Relaxed structures from a DFT study of AlMe2Cl adsorbed on amorphous SiO2 with 4.1 OH per nm²

They can include metastable forms and reference structures, such as a clean host or a free molecule. Learned potentials proposed many of the starting structures, and made any amorphous part.

A slab (AlC2ClH18O60Si29), relaxed in r2SCAN+rVV10 with the first 34 atoms held:
111
Lattice="12.0481 0 0 -0.1842 12.0409 0 0 0 32" pbc="T T F"
H 6.495 8.504 5
H 1.397 2.37 5.221
H 5.891 4.253 5.189
H 11.44 11.547 5.236
O 0.269 11.591 5.618
O 0.771 2.226 5.933
O 8.161 3.645 6.092
H 10.633 4.226 6.212
Si 6.606 3.958 6.436
Si 6.571 8.685 6.449
Si 0.771 0.764 6.654
O 7.192 10.182 6.744
H 2.94 4.14 6.884
Si 9.444 3.98 7.027
O 5.941 2.668 7.147
O 7.549 7.546 7.092
O 5.076 8.57 7.086
O 2.237 0.405 7.21
O 6.488 5.182 7.481
O 9.145 0.083 7.704
O 11.695 0.874 7.784
O 9.067 5.368 7.81
O 3.884 10.753 7.875
O 9.703 2.679 7.951
Si 7.654 6.183 7.968
Si 7.948 10.878 8
Si 3.326 0.06 8.346
Si 10.2 1.178 8.301
Si 4.285 9.267 8.312
O 8.806 9.659 8.647
O 2.967 8.441 8.835
O 6.863 11.426 9.101
O 5.329 9.28 9.562
O 2.308 11.819 9.685
Si 3.011 4.296 8.331
O 3.007 5.892 8.463
O 4.473 1.165 8.661
Si 5.362 2.518 8.665
O 4.383 3.749 8.987
O 1.807 3.592 9.159
O 7.314 6.42 9.533
Si 2.849 7.021 9.576
O 6.534 2.635 9.799
O 10.343 1.086 9.902
Si 9.202 9.469 10.213
O 1.409 6.789 10.288
O 10.693 9.978 10.491
O 11.733 3.262 10.555
O 4.135 7.03 10.578
Si 1.301 3.307 10.675
O 8.995 7.957 10.715
Si 7.108 11.485 10.705
O 9.055 3.174 10.778
Si 10.461 2.345 10.926
Si 4.959 8.403 10.913
O 7.946 0.866 11.044
Si 7.617 2.442 10.989
Si 7.649 7.082 10.961
Si 2.014 0.28 11.143
O 8.19 10.367 11.101
O 1.957 1.913 11.22
O 0.339 11.776 11.363
O 6.406 7.999 11.493
O 1.689 4.571 11.649
O 5.872 11.31 11.734
Si 1.177 6.12 11.754
Si 11.438 10.561 11.802
O 3.97 9.259 11.855
O 7.923 6.03 12.153
O 0.248 9.304 12.347
O 2.769 11.622 12.268
O 10.73 1.802 12.411
O 11.711 6.149 12.352
O 7.135 2.779 12.508
O 1.967 7.164 12.731
O 10.375 11.204 12.862
Si 3.369 10.277 12.963
Si 1.177 8.453 13.372
Si 5.955 11.265 13.386
Si 10.335 0.663 13.493
H 8.027 10.414 13.554
Si 8.241 6.428 13.708
O 9.692 7.167 13.726
O 8.763 0.947 13.8
Si 7.403 1.821 13.803
Si 11.197 6.614 13.843
O 6.23 0.737 13.937
O 2.287 9.496 13.888
O 7.133 10.261 13.88
O 4.572 10.682 13.945
H 7.023 8.278 14.189
O 7.107 7.332 14.382
O 0.145 7.769 14.426
O 8.378 5.042 14.572
O 11.227 0.733 14.818
O 11.094 5.339 14.84
H 7.63 3.777 14.88
H 9.261 4.9 14.969
O 7.353 2.82 15.106
H 11.799 5.015 15.402
H 10.961 1.367 15.507
H 7.995 11.929 16.36
Cl 10 2.915 16.741
H 6.535 0.183 16.923
Al 7.844 2.395 16.926
C 7.582 0.47 17.067
H 7.099 4.754 17.602
H 5.847 3.583 18.002
C 6.929 3.743 17.984
H 7.864 0.124 18.066
H 7.267 3.74 19.024

A slab (AlC2ClH18O60Si29), relaxed in r2SCAN+rVV10 with the first 34 atoms held:
111
Lattice="12.0481 0 0 -0.1842 12.0409 0 0 0 32" pbc="T T F"
H 6.495 8.504 5
H 1.397 2.37 5.221
H 5.891 4.253 5.189
H 11.44 11.547 5.236
O 0.269 11.591 5.618
O 0.771 2.226 5.933
O 8.161 3.645 6.092
H 10.633 4.226 6.212
Si 6.606 3.958 6.436
Si 6.571 8.685 6.449
Si 0.771 0.764 6.654
O 7.192 10.182 6.744
H 2.94 4.14 6.884
Si 9.444 3.98 7.027
O 5.941 2.668 7.147
O 7.549 7.546 7.092
O 5.076 8.57 7.086
O 2.237 0.405 7.21
O 6.488 5.182 7.481
O 9.145 0.083 7.704
O 11.695 0.874 7.784
O 9.067 5.368 7.81
O 3.884 10.753 7.875
O 9.703 2.679 7.951
Si 7.654 6.183 7.968
Si 7.948 10.878 8
Si 3.326 0.06 8.346
Si 10.2 1.178 8.301
Si 4.285 9.267 8.312
O 8.806 9.659 8.647
O 2.967 8.441 8.835
O 6.863 11.426 9.101
O 5.329 9.28 9.562
O 2.308 11.819 9.685
Si 3.011 4.296 8.331
O 3.008 5.892 8.463
O 4.473 1.164 8.661
Si 5.362 2.518 8.665
O 4.383 3.749 8.987
O 1.807 3.592 9.16
O 7.314 6.42 9.533
Si 2.849 7.021 9.576
O 6.534 2.635 9.799
O 10.344 1.087 9.902
Si 9.202 9.47 10.214
O 1.409 6.789 10.288
O 10.692 9.98 10.492
O 11.734 3.262 10.555
O 4.135 7.031 10.578
Si 1.301 3.308 10.676
O 8.995 7.957 10.714
Si 7.108 11.486 10.705
O 9.055 3.175 10.777
Si 10.462 2.345 10.925
Si 4.96 8.404 10.914
O 7.947 0.866 11.044
Si 7.617 2.442 10.988
Si 7.649 7.083 10.961
Si 2.014 0.28 11.143
O 8.189 10.367 11.101
O 1.957 1.914 11.22
O 0.339 11.777 11.364
O 6.407 8 11.493
O 1.689 4.571 11.65
O 5.872 11.313 11.735
Si 1.177 6.121 11.754
Si 11.437 10.562 11.803
O 3.972 9.26 11.855
O 7.924 6.032 12.154
O 0.247 9.306 12.349
O 2.77 11.623 12.268
O 10.729 1.803 12.411
O 11.712 6.15 12.352
O 7.136 2.78 12.507
O 1.967 7.166 12.73
O 10.374 11.206 12.863
Si 3.37 10.279 12.963
Si 1.178 8.454 13.373
Si 5.955 11.268 13.386
Si 10.335 0.666 13.494
H 8.028 10.418 13.553
Si 8.242 6.432 13.707
O 9.693 7.169 13.726
O 8.763 0.95 13.803
Si 7.404 1.824 13.804
Si 11.197 6.615 13.843
O 6.23 0.74 13.938
O 2.288 9.498 13.888
O 7.134 10.264 13.881
O 4.573 10.684 13.945
H 7.025 8.282 14.188
O 7.108 7.336 14.382
O 0.146 7.769 14.427
O 8.379 5.046 14.572
O 11.228 0.736 14.819
O 11.094 5.339 14.84
H 7.63 3.783 14.876
H 9.262 4.904 14.968
O 7.352 2.826 15.105
H 11.796 5.018 15.406
H 10.961 1.37 15.508
H 7.969 11.943 16.376
Cl 10 2.917 16.742
H 6.514 0.213 16.943
Al 7.84 2.414 16.928
C 7.563 0.492 17.082
H 7.113 4.786 17.575
H 5.853 3.63 17.994
C 6.936 3.781 17.972
H 7.846 0.149 18.082
H 7.278 3.79 19.01
